Relaxed crystal structures

AgTe2I (P21/c), relaxed in r2SCAN+rVV10:
{"group": "P2_1/c", "cell": {"a": 9.149, "b": 4.78, "c": 17.246, "beta": 134.71}, "sites": [["Ag", "4e", 0.3147, 0.4077, 0.2571], ["Te", "4e", 0.2684, 0.8017, 0.3579], ["Te", "4e", 1.0011, 0.0032, 0.1454], ["I", "4e", 0.7039, 0.1498, 0.4021]]}

CuTeI (P4122), relaxed in r2SCAN+rVV10:
{"group": "P4_122", "cell": {"a": 8.7, "c": 4.632}, "sites": [["Cu", "4a", 0, 0.3232, 0], ["Te", "4c", 0.1481, 0.1481, 0.375], ["I", "4b", 0.5, 0.1987, 0]]}

AgTe2I (P21), relaxed in r2SCAN+rVV10:
{"group": "P2_1", "cell": {"a": 9.191, "b": 4.725, "c": 6.92, "beta": 115.53}, "sites": [["Ag", "2a", 0.6972, 0.408, 0], ["Te", "2a", 0.9483, 0.7946, 0.2239], ["Te", "2a", 0.7978, -0.0184, 0.8024], ["I", "2a", 0.5908, 0.1823, 0.296]]}

YTeI (Pmmn), relaxed in r2SCAN+rVV10:
{"group": "Pmmn", "origin": 2, "cell": {"a": 4.325, "b": 6.1, "c": 8.654}, "sites": [["Y", "2b", 0.25, 0.75, 0.1348], ["Te", "2a", 0.25, 0.25, 0.118], ["I", "2a", 0.25, 0.25, 0.6193]]}
